Relaxed structures from a DFT study of Ga on Sn's site in SnO2 (P42/mnm)

They can include metastable forms, forms that only their symmetry keeps from distorting, and reference structures, such as a clean host or a free molecule. Many lattices were held, and may come from another functional. Learned potentials proposed many of the starting structures, and made any amorphous part.

A supercell with the defect (1 Ga, 80 O and 39 Sn atoms, net moment 1 μB), relaxed in HSE06:
120
Lattice="9.5191 -4.7596 -6.4013 -4.7596 -9.5191 6.4013 -9.5191 4.7596 -6.4013" pbc="T T T"
O 0.939 -0.936 -11.198
O 1.465 -3.307 -9.606
O -1.463 -1.442 -9.595
Sn 0.009 -0.01 -9.608
O -3.282 1.467 -9.595
O -3.832 -5.677 -8
O -0.934 -3.819 -8.005
O 3.85 -3.843 -8.021
Sn 2.392 -2.393 -8.007
Sn -2.405 -2.344 -7.99
O 0.937 -0.918 -8.008
O -3.854 -0.899 -7.93
O -5.659 0.904 -7.932
O -3.29 -8.067 -6.401
O -1.454 -6.22 -6.401
O 3.302 -6.219 -6.402
Sn -4.759 -4.753 -6.402
Sn 4.758 -4.764 -6.402
Sn -0.017 -4.74 -6.402
O -3.291 -3.313 -6.401
O 1.462 -3.301 -6.402
O 6.218 -3.31 -6.401
O -6.252 -1.477 -6.402
O -1.432 -1.456 -6.402
Ga -4.902 -0.142 -6.402
Sn 0.024 -0.014 -6.402
O -3.344 1.408 -6.401
O -8.079 1.465 -6.402
Sn -9.494 4.742 -6.402
O -3.854 -0.899 -4.873
O -5.658 0.905 -4.872
O -5.669 -8.601 -4.805
O -0.915 -8.598 -4.793
O 3.825 -8.605 -4.802
Sn -7.135 -7.151 -4.814
Sn -2.38 -7.136 -4.8
Sn 2.374 -7.128 -4.797
Sn 7.138 -7.12 -4.798
O -3.832 -5.677 -4.803
O 0.912 -5.675 -4.804
O 5.68 -5.669 -4.781
O -5.683 -3.835 -4.803
O -0.934 -3.819 -4.798
O 3.85 -3.843 -4.782
Sn -7.15 -2.379 -4.805
Sn 2.392 -2.393 -4.796
Sn -2.405 -2.344 -4.814
O -8.617 -0.924 -4.797
O 0.937 -0.918 -4.795
Sn -7.108 2.348 -4.812
Sn -4.755 0.003 -3.264
O -1.442 -10.991 -3.207
Sn 0.001 -9.53 -3.199
Sn 4.775 -9.495 -3.193
O -3.308 -8.058 -3.199
O 1.456 -8.073 -3.205
O 6.214 -8.04 -3.199
O -6.194 -6.2 -3.234
O -1.464 -6.213 -3.201
O 3.297 -6.219 -3.194
Sn -9.518 -4.77 -3.203
Sn -4.744 -4.736 -3.208
Sn -0.01 -4.746 -3.203
O -8.063 -3.314 -3.197
O -3.305 -3.281 -3.203
O 1.465 -3.307 -3.197
O -10.983 -1.453 -3.201
O -6.222 -1.459 -3.208
O -1.463 -1.442 -3.208
Sn -9.529 0.013 -3.198
Sn 0.009 -0.01 -3.195
O -3.282 1.467 -3.208
Sn 4.765 -4.756 -3.138
Sn -7.085 -7.097 -1.653
Sn 2.384 -11.911 -1.588
O 0.925 -10.451 -1.602
O -5.697 -8.599 -1.584
O -0.929 -8.605 -1.603
O 3.836 -8.594 -1.598
Sn -2.378 -7.138 -1.601
Sn 2.369 -7.139 -1.597
O -8.592 -5.711 -1.581
O -3.848 -5.682 -1.6
O 0.902 -5.683 -1.605
O -10.434 -3.838 -1.608
O -5.694 -3.846 -1.6
O -0.936 -3.83 -1.601
Sn -11.899 -2.377 -1.601
Sn -7.145 -2.369 -1.604
Sn -2.382 -2.36 -1.603
Sn 2.411 -2.412 -1.59
O -8.608 -0.915 -1.598
O -3.839 -0.91 -1.62
O 0.939 -0.936 -1.605
O -1.454 -10.985 0
O 3.306 -10.979 0
Sn -0.003 -9.526 0
O -3.304 -8.058 0
O 1.441 -8.074 0
O -10.978 -6.198 0
O -6.226 -6.233 0
O -1.466 -6.213 0
Sn -0.006 -4.753 0
Sn -9.527 -4.746 0
Sn -4.754 -4.744 0
O -8.061 -3.302 0
O -3.309 -3.283 0
O -1.458 -1.448 0
O 0.925 -10.451 1.601
O -5.697 -8.599 1.584
O -0.929 -8.605 1.602
Sn -2.378 -7.137 1.601
O -8.592 -5.711 1.581
O -3.848 -5.682 1.599
O -0.936 -3.83 1.601
Sn -7.085 -7.097 1.653
O -1.442 -10.991 3.207
O -3.308 -8.058 3.198
O -6.194 -6.2 3.233
O -5.669 -8.601 4.804
